Relaxed point defects in MoO3 (Pnma)

Each is one defect in a periodic cell, named by the atoms that it adds and removes. Nearby atoms may have rearranged, and its site needn't be the most stable one. Unless it was free, the lattice is the bulk crystal's, which may come from another functional.

One interstitial F atom (FMo32O96, charge +1), loosely relaxed in r2SCAN+rVV10:
129
Lattice="0 7.3546 -7.8132 0 -7.3546 -7.8132 -13.7656 0 0" pbc="T T T"
Mo -5.411 0.914 -13.966
O -1.254 -0.928 -13.765
O -3.752 0.911 -13.796
O -5.934 -0.926 -13.66
O -12.321 0.916 -13.732
O -7.786 0.914 -13.657
O -9.944 -0.996 -13.46
Mo -8.282 -0.941 -13.331
Mo -1.458 -0.926 -12.03
Mo -1.458 2.753 -12.03
O -3.109 -0.913 -11.851
O -3.109 2.739 -11.851
O -5.606 -2.756 -11.785
O -5.648 0.914 -11.789
O -0.88 0.912 -11.764
O -0.928 -2.758 -11.714
O -12.842 -0.906 -11.739
O -12.85 2.733 -11.735
O -10.683 -2.78 -11.564
O -8.036 -0.918 -11.613
O -10.667 0.921 -11.555
O -8.059 2.751 -11.613
Mo -12.335 -2.763 -11.408
Mo -12.32 0.914 -11.364
Mo -5.393 -2.752 -10.062
Mo -5.398 0.915 -10.068
Mo -5.394 4.583 -10.062
O -3.733 -2.749 -9.884
O -3.738 0.913 -9.929
O -3.735 4.581 -9.883
O -5.923 -4.597 -9.758
O -1.276 -4.607 -9.828
O -7.72 -2.746 -9.766
O -1.23 -0.895 -9.844
O -1.23 2.718 -9.845
O -7.72 4.575 -9.763
O -12.576 -2.758 -9.68
O -5.925 -0.917 -9.746
O -7.772 0.916 -9.74
O -5.924 2.747 -9.748
O -12.573 4.593 -9.682
O -9.905 -4.512 -9.605
O -9.949 -0.947 -9.619
O -12.538 0.911 -9.649
O -9.952 2.775 -9.602
Mo -8.248 -4.58 -9.435
Mo -8.29 -0.925 -9.44
Mo -8.292 2.753 -9.436
O -10.896 -6.45 -8.324
Mo -1.528 -4.547 -8.112
Mo -1.494 -0.895 -8.122
Mo -1.494 2.723 -8.124
Mo -1.524 6.373 -8.113
O -3.18 -4.607 -7.951
O -3.148 -0.869 -7.975
O -3.148 2.702 -7.977
O -3.175 6.433 -7.95
O -5.629 -6.439 -7.877
O -5.625 -2.761 -7.879
O -5.616 0.915 -7.881
O -5.627 4.586 -7.879
O -0.912 -6.441 -7.792
O -12.963 -4.589 -7.81
O -0.992 -2.742 -7.818
O -12.858 -0.918 -7.796
O -0.916 0.914 -7.787
O -12.852 2.747 -7.801
O -0.988 4.566 -7.819
O -12.97 6.415 -7.804
O -8.019 -4.548 -7.712
O -10.694 -2.779 -7.652
O -8.08 -0.934 -7.715
O -8.072 2.763 -7.712
O -10.693 4.624 -7.655
O -8.045 6.375 -7.708
Mo -12.638 -6.44 -7.59
O -10.658 0.91 -7.65
Mo -12.347 -2.742 -7.504
Mo -12.31 0.915 -7.487
Mo -12.345 4.573 -7.504
F -9.819 -6.446 -7.407
Mo -5.401 -2.759 -6.157
Mo -5.401 0.916 -6.157
Mo -5.401 4.589 -6.157
O -1.252 -4.603 -5.951
O -3.74 -2.761 -5.997
O -3.743 0.919 -5.978
O -3.74 4.588 -5.998
O -1.252 -0.931 -5.945
O -7.759 0.914 -5.854
O -1.252 2.755 -5.945
O -5.935 -4.6 -5.844
O -12.584 -2.774 -5.782
O -7.743 -2.751 -5.825
O -5.928 -0.922 -5.847
O -12.542 0.918 -5.756
O -5.932 2.752 -5.845
O -12.578 4.595 -5.781
O -7.744 4.581 -5.822
O -9.939 -4.538 -5.682
O -9.953 -0.92 -5.681
O -9.953 2.748 -5.692
Mo -8.28 -4.586 -5.521
Mo -8.291 -0.919 -5.529
Mo -8.292 2.747 -5.53
Mo -1.476 -0.926 -4.22
Mo -1.474 2.753 -4.22
O -5.607 -2.768 -3.972
O -3.129 -0.934 -4.05
O -5.634 0.913 -3.971
O -3.126 2.762 -4.045
O -0.93 -2.769 -3.901
O -12.864 -0.927 -3.917
O -0.95 0.912 -3.918
O -12.87 2.753 -3.909
O -10.684 -2.763 -3.758
O -8.048 -0.911 -3.811
O -8.059 2.738 -3.808
O -10.684 0.917 -3.688
Mo -12.336 -2.767 -3.597
Mo -12.343 0.912 -3.63
Mo -5.404 0.915 -2.25
O -3.744 0.912 -2.089
O -1.275 -0.924 -2.017
O -5.927 -0.928 -1.942
O -12.681 0.909 -1.899
O -7.764 0.914 -1.903
O -9.902 -1.018 -1.819
Mo -8.249 -0.948 -1.622

One interstitial F atom (FMo32O96, atomic moments summing to 0.9 μB), loosely relaxed in r2SCAN+rVV10:
129
Lattice="0 7.3546 -7.8132 0 -7.3546 -7.8132 -13.7656 0 0" pbc="T T T"
Mo -5.404 0.927 -13.978
O -3.748 0.952 -13.812
O -5.905 -0.926 -13.676
O -1.268 -0.88 -13.735
O -7.777 0.9 -13.67
O -12.606 0.963 -13.654
O -9.802 -1.203 -13.55
F -11.655 -0.142 -13.623
Mo -8.177 -0.969 -13.348
Mo -1.494 -0.897 -12.01
Mo -1.501 2.785 -12.008
O -5.605 -2.765 -11.791
O -3.152 -0.899 -11.841
O -5.635 0.917 -11.797
O -3.158 2.783 -11.839
O -0.971 -2.733 -11.708
O -0.976 0.948 -11.691
O -12.931 2.765 -11.714
O -10.721 -2.709 -11.557
O -12.959 -0.868 -11.617
O -8.018 -0.933 -11.616
O -8.103 2.745 -11.645
O -10.748 0.98 -11.499
Mo -12.377 -2.729 -11.402
Mo -12.407 0.962 -11.368
Mo -5.408 -2.755 -10.064
Mo -5.412 0.921 -10.07
Mo -5.414 4.597 -10.075
O -3.754 -2.75 -9.877
O -3.756 0.928 -9.901
O -3.756 4.606 -9.919
O -5.948 -4.597 -9.762
O -1.266 -4.557 -9.821
O -7.764 -2.756 -9.758
O -5.94 -0.918 -9.76
O -1.283 -0.901 -9.81
O -7.776 0.92 -9.763
O -5.944 2.757 -9.763
O -1.27 2.782 -9.818
O -7.769 4.593 -9.774
O -9.954 -4.562 -9.679
O -12.594 -2.741 -9.656
O -12.59 4.575 -9.687
O -9.961 -0.908 -9.633
O -12.63 0.984 -9.625
O -9.965 2.773 -9.602
Mo -8.302 -4.591 -9.469
Mo -8.304 -0.917 -9.458
Mo -8.306 2.763 -9.459
Mo -1.509 -4.567 -8.096
Mo -1.496 -0.901 -8.086
Mo -1.494 2.774 -8.093
Mo -1.506 6.453 -8.102
Mo -12.357 -6.396 -7.988
O -5.639 -6.436 -7.887
O -10.704 -6.343 -7.873
O -3.167 -4.57 -7.941
O -5.655 -2.763 -7.884
O -3.152 -0.91 -7.918
O -5.633 0.901 -7.889
O -3.152 2.763 -7.93
O -5.594 4.586 -7.892
O -3.163 6.447 -7.931
O -12.929 6.461 -7.862
O -0.979 -6.41 -7.834
O -12.92 -4.578 -7.77
O -0.963 -2.735 -7.776
O -12.879 -0.895 -7.775
O -0.959 0.939 -7.79
O -0.975 4.617 -7.787
O -8.109 -4.609 -7.739
O -10.693 -2.761 -7.672
O -8.087 -0.921 -7.731
O -10.682 0.951 -7.697
O -12.91 2.785 -7.749
O -8.059 2.76 -7.736
O -10.728 4.616 -7.689
O -8.037 6.425 -7.748
Mo -12.336 0.948 -7.59
Mo -12.349 -2.737 -7.509
Mo -12.381 4.633 -7.508
Mo -5.428 -2.764 -6.16
Mo -5.4 0.896 -6.165
Mo -5.371 4.574 -6.168
O -3.771 -2.759 -5.993
O -3.744 0.886 -5.996
O -3.715 4.591 -5.983
O -5.963 -4.602 -5.857
O -1.275 -4.595 -5.922
O -7.808 -2.773 -5.86
O -1.243 -0.891 -5.909
O -7.775 0.912 -5.862
O -5.895 2.734 -5.862
O -1.266 2.773 -5.91
O -7.637 4.558 -5.86
O -12.57 -2.743 -5.767
O -5.964 -0.933 -5.849
O -12.556 0.938 -5.782
O -12.594 4.657 -5.767
O -9.985 -4.648 -5.726
O -9.978 -0.907 -5.729
O -9.93 2.809 -5.726
Mo -8.329 -4.62 -5.558
Mo -8.32 -0.933 -5.559
Mo -8.273 2.749 -5.558
Mo -1.487 -0.896 -4.186
Mo -1.493 2.775 -4.186
O -5.653 -2.767 -3.985
O -3.146 -0.901 -4.039
O -5.638 0.912 -3.985
O -3.15 2.756 -4.023
O -0.963 -2.739 -3.897
O -12.872 -0.913 -3.864
Mo -12.301 0.95 -3.877
O -0.948 0.942 -3.894
O -12.885 2.806 -3.887
O -10.69 -2.757 -3.76
O -8.097 -0.925 -3.834
O -10.649 0.945 -3.812
O -8.051 2.759 -3.833
Mo -12.349 -2.732 -3.609
Mo -5.418 0.921 -2.259
O -3.762 0.924 -2.085
O -5.947 -0.921 -1.956
O -1.282 -0.911 -2.016
O -7.776 0.92 -1.962
O -12.609 0.973 -1.958
O -9.961 -0.918 -1.801
Mo -8.3 -0.92 -1.651

One interstitial F atom (FMo32O96, charge +1), loosely relaxed in HSE06:
129
Lattice="0 7.3546 -7.8132 0 -7.3546 -7.8132 -13.7656 0 0" pbc="T T T"
Mo -5.438 0.913 -13.985
O -1.243 -0.927 -13.764
O -12.337 0.916 -13.754
O -3.801 0.915 -13.807
O -5.943 -0.927 -13.669
O -7.763 0.912 -13.641
O -9.88 -0.988 -13.467
Mo -8.242 -0.939 -13.308
Mo -1.427 -0.928 -12.052
Mo -1.425 2.755 -12.052
O -3.055 -0.914 -11.862
O -3.054 2.74 -11.862
O -5.613 -2.759 -11.782
O -5.642 0.913 -11.786
O -0.869 0.913 -11.779
O -0.919 -2.756 -11.728
O -12.867 -0.905 -11.715
O -12.872 2.733 -11.712
O -10.748 -2.776 -11.558
O -8.036 -0.919 -11.61
O -8.04 2.744 -11.612
O -10.739 0.919 -11.548
Mo -12.378 -2.762 -11.386
Mo -12.367 0.914 -11.333
Mo -5.424 -2.754 -10.082
Mo -5.426 0.913 -10.086
Mo -5.423 4.58 -10.083
O -3.786 -2.754 -9.894
O -3.788 0.913 -9.928
O -3.786 4.583 -9.894
O -5.938 -4.598 -9.769
O -1.273 -4.605 -9.826
O -5.934 -0.919 -9.762
O -1.226 -0.891 -9.842
O -5.932 2.745 -9.76
O -1.227 2.718 -9.842
O -12.588 -2.762 -9.679
O -7.706 -2.747 -9.745
O -7.748 0.914 -9.721
O -12.588 4.598 -9.681
O -7.703 4.573 -9.749
O -9.85 -4.513 -9.609
O -9.888 -0.941 -9.603
O -12.549 0.911 -9.639
O -9.888 2.773 -9.601
Mo -8.218 -4.583 -9.413
Mo -8.252 -0.924 -9.415
Mo -8.251 2.751 -9.415
O -10.916 -6.45 -8.322
Mo -1.496 -4.545 -8.131
Mo -1.463 -0.895 -8.141
Mo -1.464 2.725 -8.142
Mo -1.494 6.374 -8.132
O -3.125 -4.606 -7.955
O -3.095 -0.875 -7.984
O -3.096 2.709 -7.983
O -3.123 6.435 -7.955
O -5.632 -6.442 -7.874
O -5.631 -2.761 -7.876
O -5.62 0.913 -7.879
O -5.63 4.588 -7.876
O -0.895 -6.439 -7.804
O -12.965 -4.601 -7.803
O -0.976 -2.743 -7.834
O -12.87 -0.918 -7.779
O -0.91 0.916 -7.8
O -12.865 2.749 -7.784
O -0.975 4.571 -7.835
O -12.972 6.429 -7.797
O -8.024 -4.554 -7.711
O -8.063 -0.934 -7.712
O -8.061 2.763 -7.711
O -8.027 6.375 -7.712
Mo -12.643 -6.439 -7.585
O -10.752 -2.776 -7.648
O -10.71 0.912 -7.635
O -10.752 4.62 -7.65
Mo -12.381 -2.738 -7.487
Mo -12.341 0.916 -7.466
Mo -12.381 4.571 -7.486
F -9.873 -6.448 -7.4
Mo -5.432 -2.76 -6.176
Mo -5.431 0.914 -6.177
Mo -5.432 4.588 -6.176
O -1.241 -4.601 -5.951
O -3.794 -2.761 -6.001
O -3.795 0.914 -5.989
O -3.793 4.588 -6.001
O -5.945 -4.601 -5.858
O -5.941 -0.923 -5.858
O -1.249 -0.933 -5.948
O -5.942 2.75 -5.86
O -1.247 2.761 -5.947
O -12.592 -2.782 -5.788
O -7.727 -2.755 -5.806
O -12.551 0.919 -5.76
O -7.742 0.914 -5.837
O -12.59 4.604 -5.786
O -7.726 4.581 -5.805
O -9.88 -4.541 -5.663
O -9.892 -0.922 -5.679
O -9.893 2.753 -5.682
Mo -8.243 -4.59 -5.498
Mo -8.253 -0.92 -5.508
Mo -8.254 2.747 -5.508
Mo -1.448 -0.927 -4.245
Mo -1.446 2.755 -4.245
O -3.078 -0.937 -4.059
O -3.075 2.767 -4.058
O -5.612 -2.771 -3.97
O -5.638 0.914 -3.969
O -0.921 -2.769 -3.916
O -12.89 -0.929 -3.911
O -0.947 0.913 -3.942
O -12.893 2.757 -3.903
O -8.04 -0.912 -3.81
O -8.046 2.739 -3.809
O -10.749 -2.76 -3.748
O -10.749 0.916 -3.682
Mo -12.379 -2.764 -3.574
Mo -12.387 0.913 -3.615
Mo -5.437 0.914 -2.27
O -3.799 0.914 -2.096
O -5.938 -0.93 -1.959
O -1.273 -0.922 -2.014
O -12.708 0.909 -1.915
O -7.744 0.913 -1.888
O -9.846 -1.018 -1.808
Mo -8.215 -0.947 -1.602

One interstitial F atom (FMo32O96, atomic moments summing to 0.9 μB), relaxed in HSE06:
129
Lattice="0 7.3546 -7.8132 0 -7.3546 -7.8132 -13.7656 0 0" pbc="T T T"
Mo -5.429 0.912 -13.993
O -1.26 -0.928 -13.76
O -3.793 0.905 -13.825
O -5.942 -0.923 -13.677
O -12.592 0.888 -13.661
O -7.734 0.918 -13.63
O -9.89 -0.943 -13.439
Mo -8.252 -0.925 -13.321
Mo -1.446 -0.926 -12.058
Mo -1.438 2.757 -12.07
O -3.08 -0.93 -11.867
O -3.073 2.758 -11.892
O -5.656 -2.769 -11.786
O -5.616 0.921 -11.785
O -0.928 0.918 -11.761
O -0.925 -2.762 -11.74
O -12.892 -0.923 -11.747
O -12.892 2.757 -11.748
O -10.741 -2.775 -11.587
O -8.002 -0.926 -11.626
O -10.758 0.913 -11.592
O -7.883 2.766 -11.584
Mo -12.375 -2.754 -11.414
Mo -12.392 0.916 -11.42
Mo -5.452 -2.763 -10.085
Mo -5.419 0.919 -10.082
Mo -5.418 4.6 -10.082
O -3.817 -2.773 -9.917
O -1.245 -0.922 -9.858
O -3.783 0.904 -9.907
O -1.253 2.758 -9.87
O -3.783 4.612 -9.91
O -5.977 -4.595 -9.754
O -1.309 -4.596 -9.836
O -5.948 -0.923 -9.769
O -7.765 -2.761 -9.714
O -12.561 -2.697 -9.707
O -9.866 -0.858 -9.691
O -12.593 0.91 -9.719
O -7.713 0.926 -9.734
O -9.859 2.759 -9.656
O -5.902 2.759 -9.745
O -12.594 4.603 -9.718
O -7.712 4.594 -9.722
O -9.921 -4.595 -9.603
Mo -8.286 -4.595 -9.399
Mo -8.245 -0.907 -9.431
Mo -8.23 2.759 -9.424
Mo -1.449 -0.928 -8.155
Mo -1.458 2.756 -8.165
Mo -1.448 6.44 -8.156
O -12.961 -4.596 -8.067
Mo -1.522 -4.598 -8.131
O -3.159 -4.6 -7.956
O -3.085 -0.921 -7.97
O -3.091 2.755 -7.977
O -3.085 6.439 -7.969
O -5.645 -6.441 -7.879
O -5.64 -2.75 -7.88
O -5.633 0.913 -7.88
O -5.629 4.605 -7.881
O -0.951 -6.423 -7.845
O -0.955 -2.773 -7.842
O -12.974 -0.9 -7.799
O -0.944 0.926 -7.848
O -12.898 2.757 -7.835
O -0.947 4.586 -7.845
O -12.976 6.411 -7.799
O -10.742 -6.908 -7.711
O -8.13 -4.601 -7.692
O -10.74 -2.292 -7.71
O -8.106 -0.905 -7.719
O -10.776 0.88 -7.69
O -8.073 2.754 -7.717
O -10.775 4.635 -7.688
O -8.107 6.438 -7.719
Mo -12.321 -6.494 -7.538
Mo -12.32 -2.701 -7.539
Mo -12.409 0.923 -7.499
Mo -12.408 4.591 -7.499
F -11.29 -4.601 -7.141
Mo -5.428 -2.749 -6.18
Mo -5.437 0.924 -6.178
Mo -5.437 4.594 -6.178
O -1.236 -4.601 -5.964
O -3.792 -2.743 -6.009
O -3.802 0.927 -6
O -3.802 4.589 -5.996
O -5.922 -4.595 -5.876
O -5.942 -0.914 -5.864
O -1.261 -0.909 -5.947
O -5.956 2.76 -5.87
O -1.236 2.754 -5.946
O -7.735 -2.753 -5.828
O -12.59 -2.731 -5.848
O -12.586 0.941 -5.792
O -7.749 0.925 -5.828
O -12.586 4.57 -5.792
O -7.751 4.595 -5.84
O -9.905 2.758 -5.714
O -9.889 -0.89 -5.626
O -9.827 -4.594 -5.457
Mo -8.19 -4.594 -5.457
Mo -8.251 -0.91 -5.508
Mo -8.272 2.761 -5.516
Mo -1.447 -0.914 -4.245
Mo -1.443 2.757 -4.244
O -3.081 -0.914 -4.055
O -3.079 2.759 -4.077
O -5.619 -2.757 -3.97
O -0.927 -2.759 -3.951
O -5.651 0.933 -3.974
O -12.893 -0.918 -3.935
O -0.927 0.921 -3.924
O -12.893 2.756 -3.862
O -10.76 -2.749 -3.778
O -8.001 -0.92 -3.813
O -10.74 0.936 -3.772
O -8.089 2.766 -3.812
Mo -12.393 -2.757 -3.606
Mo -12.374 0.913 -3.6
Mo -5.451 0.927 -2.272
O -3.816 0.935 -2.1
O -5.948 -0.913 -1.955
O -1.245 -0.925 -2.045
O -9.865 -0.978 -1.879
O -12.561 0.853 -1.893
O -7.765 0.927 -1.912
Mo -8.244 -0.927 -1.617

One interstitial F atom (FMo32O96, charge -1), loosely relaxed in HSE06:
129
Lattice="0 7.3546 -7.8132 0 -7.3546 -7.8132 -13.7656 0 0" pbc="T T T"
Mo -5.421 0.912 -13.989
O -1.264 -0.934 -13.754
O -3.788 0.877 -13.819
O -5.946 -0.924 -13.673
O -12.574 0.948 -13.652
O -7.737 0.921 -13.627
O -9.891 -0.938 -13.441
Mo -8.255 -0.922 -13.325
Mo -1.448 -0.926 -12.056
Mo -1.443 2.757 -12.069
O -3.084 -0.928 -11.862
O -3.08 2.759 -11.876
O -5.654 -2.772 -11.782
O -5.612 0.919 -11.782
O -0.925 0.915 -11.766
O -0.937 -2.766 -11.748
O -12.899 -0.927 -11.745
O -12.887 2.756 -11.729
O -10.745 -2.777 -11.577
O -8.002 -0.93 -11.628
O -10.754 0.89 -11.582
O -7.831 2.765 -11.576
Mo -12.382 -2.76 -11.413
Mo -12.391 0.913 -11.422
Mo -5.446 -2.764 -10.08
Mo -5.41 0.919 -10.079
Mo -5.41 4.599 -10.078
O -1.396 -4.596 -9.902
O -3.812 -2.778 -9.913
O -1.233 -0.913 -9.872
O -3.776 0.906 -9.906
O -1.227 2.757 -9.872
O -3.776 4.612 -9.907
O -5.94 -0.923 -9.769
O -5.977 -4.595 -9.746
O -7.758 -2.762 -9.712
O -12.577 -2.731 -9.707
O -9.862 -0.859 -9.691
O -12.596 0.901 -9.724
O -7.708 0.923 -9.736
O -9.852 2.757 -9.671
O -5.887 2.759 -9.737
O -12.6 4.611 -9.722
O -7.708 4.597 -9.725
O -9.906 -4.596 -9.637
Mo -8.283 -4.596 -9.391
Mo -8.244 -0.909 -9.432
Mo -8.225 2.759 -9.434
Mo -1.497 -4.597 -8.193
Mo -1.427 -0.934 -8.166
Mo -1.408 2.756 -8.167
Mo -1.425 6.447 -8.166
O -13.175 -4.595 -7.983
O -3.066 -0.881 -7.97
O -3.045 2.752 -7.963
O -3.064 6.404 -7.967
O -5.641 -6.445 -7.876
O -0.996 -6.442 -7.855
O -3.13 -4.6 -7.883
O -1.005 -2.753 -7.852
O -5.637 -2.746 -7.878
O -5.634 0.91 -7.881
O -5.63 4.608 -7.881
O -12.971 -0.933 -7.773
O -0.911 0.926 -7.846
O -12.89 2.756 -7.817
O -0.915 4.587 -7.845
O -12.974 6.442 -7.77
O -10.75 -6.869 -7.74
O -8.151 -4.601 -7.68
O -10.744 -2.334 -7.746
O -8.1 -0.906 -7.72
O -10.783 0.853 -7.695
O -8.071 2.754 -7.725
O -10.783 4.662 -7.695
O -8.1 6.438 -7.72
Mo -12.296 -6.347 -7.532
Mo -12.293 -2.847 -7.533
Mo -12.418 0.88 -7.488
Mo -12.418 4.633 -7.488
F -11.143 -4.602 -7.275
Mo -5.421 -2.748 -6.177
Mo -5.438 0.921 -6.178
Mo -5.438 4.597 -6.178
O -3.788 -2.713 -6.004
O -3.806 0.918 -6
O -1.213 2.754 -5.951
O -3.806 4.599 -5.996
O -5.899 -4.595 -5.874
O -1.258 -4.601 -5.948
O -5.947 -0.913 -5.86
O -1.265 -0.904 -5.942
O -5.954 2.76 -5.873
O -12.566 -2.789 -5.84
O -7.737 -2.756 -5.825
O -12.583 0.931 -5.778
O -7.751 0.924 -5.833
O -12.582 4.578 -5.776
O -7.752 4.595 -5.844
O -9.905 2.758 -5.713
O -9.891 -0.899 -5.63
Mo -8.255 -0.914 -5.512
Mo -8.271 2.76 -5.521
O -9.827 -4.594 -5.363
Mo -8.2 -4.594 -5.444
Mo -1.463 2.757 -4.256
Mo -1.448 -0.916 -4.244
O -3.106 2.759 -4.138
O -5.615 -2.756 -3.967
O -0.923 -2.757 -3.954
O -3.084 -0.916 -4.049
O -5.649 0.936 -3.97
O -12.901 -0.915 -3.932
O -0.939 0.924 -3.932
O -12.901 2.755 -3.871
O -10.755 -2.727 -3.763
O -8.003 -0.916 -3.815
O -10.745 0.937 -3.763
O -8.079 2.766 -3.82
Mo -12.392 -2.754 -3.607
Mo -12.382 0.918 -3.599
Mo -5.446 0.928 -2.267
O -1.234 -0.932 -2.059
O -3.812 0.941 -2.095
O -5.941 -0.912 -1.955
O -9.862 -0.974 -1.878
O -12.576 0.887 -1.892
O -7.757 0.927 -1.91
Mo -8.243 -0.924 -1.618

One interstitial Cu atom (CuMo32O96, charge +1), loosely relaxed in r2SCAN+rVV10:
129
Lattice="0 7.3546 -7.8132 0 -7.3546 -7.8132 -13.7656 0 0" pbc="T T T"
Mo -5.377 0.902 -13.983
O -1.266 -0.921 -13.752
O -3.724 0.918 -13.8
O -5.916 -0.925 -13.683
O -7.709 0.92 -13.665
O -12.638 0.91 -13.592
O -9.945 -0.891 -13.517
Mo -8.288 -0.922 -13.365
Mo -1.493 -0.921 -12.026
Mo -1.502 2.758 -12.015
O -3.15 -0.92 -11.868
O -5.601 -2.742 -11.802
O -5.62 0.919 -11.798
O -3.156 2.757 -11.822
O -0.958 -2.758 -11.718
O -12.887 -0.919 -11.691
O -0.953 0.917 -11.712
O -12.912 2.758 -11.713
O -10.706 -2.773 -11.554
O -8.051 -0.911 -11.643
O -10.725 0.961 -11.605
O -8.111 2.761 -11.618
Mo -12.365 -2.763 -11.404
Mo -12.377 0.924 -11.387
Mo -5.364 -2.739 -10.081
Mo -5.394 0.926 -10.073
Mo -5.394 4.589 -10.072
O -3.708 -2.739 -9.916
O -3.739 0.929 -9.907
O -3.739 4.585 -9.905
O -5.895 -4.597 -9.798
O -1.303 -4.595 -9.845
O -7.713 -2.749 -9.79
O -5.918 -0.912 -9.761
O -1.289 -0.909 -9.84
O -7.769 0.924 -9.754
O -5.951 2.757 -9.768
O -1.249 2.76 -9.833
O -12.609 -2.799 -9.677
O -12.565 0.925 -9.661
O -12.566 4.592 -9.662
O -7.77 4.591 -9.749
O -9.858 -4.597 -9.583
O -9.938 -0.927 -9.645
O -9.958 2.756 -9.591
Mo -8.148 -4.598 -9.506
Mo -8.284 -0.915 -9.464
Mo -8.302 2.757 -9.426
Mo -1.527 -4.596 -8.124
Mo -1.523 -0.895 -8.118
Mo -1.502 2.759 -8.113
Mo -1.522 6.41 -8.118
O -3.159 2.758 -7.969
O -5.59 -6.432 -7.896
O -3.186 -4.596 -7.944
O -5.59 -2.763 -7.896
O -3.179 -0.896 -7.948
O -5.632 0.932 -7.891
O -5.632 4.583 -7.892
O -3.178 6.408 -7.949
O -0.988 -6.451 -7.82
O -13.072 -4.595 -7.752
O -7.898 -4.598 -7.786
O -0.989 -2.742 -7.815
O -12.935 -0.906 -7.818
O -0.96 0.928 -7.805
O -12.865 2.759 -7.79
O -0.96 4.588 -7.799
O -12.934 6.423 -7.817
O -10.764 -6.484 -7.691
Cu -10.563 -4.592 -7.74
O -10.765 -2.7 -7.696
O -8.074 -0.939 -7.736
O -8.074 2.754 -7.705
O -10.693 4.622 -7.65
O -8.073 6.459 -7.736
O -10.692 0.894 -7.649
Mo -12.489 -6.467 -7.496
Mo -12.488 -2.723 -7.496
Mo -12.349 0.928 -7.49
Mo -12.349 4.589 -7.49
Mo -5.377 -2.741 -6.17
Mo -5.391 0.93 -6.169
Mo -5.391 4.586 -6.17
O -3.724 -2.759 -5.988
O -3.734 0.94 -6.013
O -3.735 4.574 -6.014
O -9.82 -4.591 -5.872
O -5.938 -4.597 -5.851
O -1.319 -4.6 -5.927
O -7.706 -2.759 -5.856
O -5.915 -0.914 -5.87
O -1.266 -0.913 -5.939
O -7.776 0.915 -5.855
O -1.264 2.754 -5.941
O -7.777 4.598 -5.861
O -12.633 -2.744 -5.778
O -12.58 0.902 -5.767
O -5.942 2.758 -5.846
O -12.58 4.615 -5.767
O -9.944 -0.951 -5.702
O -9.966 2.757 -5.708
Mo -8.287 -0.919 -5.55
Mo -8.308 2.757 -5.561
Mo -8.15 -4.597 -5.524
Mo -1.493 -0.917 -4.213
Mo -1.493 2.757 -4.217
O -3.149 -0.919 -4.055
O -3.15 2.756 -4.055
O -5.619 -2.76 -3.984
O -5.601 0.902 -3.99
O -0.952 -2.755 -3.905
O -12.888 -0.918 -3.877
O -0.956 0.919 -3.9
O -12.895 2.758 -3.921
O -10.725 -2.796 -3.788
O -8.051 -0.933 -3.828
O -8.06 2.76 -3.833
O -10.705 0.936 -3.741
Mo -12.377 -2.762 -3.574
Mo -12.364 0.925 -3.59
Mo -5.364 0.9 -2.269
O -3.709 0.899 -2.103
O -1.288 -0.937 -2.027
O -7.713 0.909 -1.981
O -5.918 -0.927 -1.948
O -12.606 0.963 -1.862
O -9.938 -0.91 -1.83
Mo -8.284 -0.924 -1.65
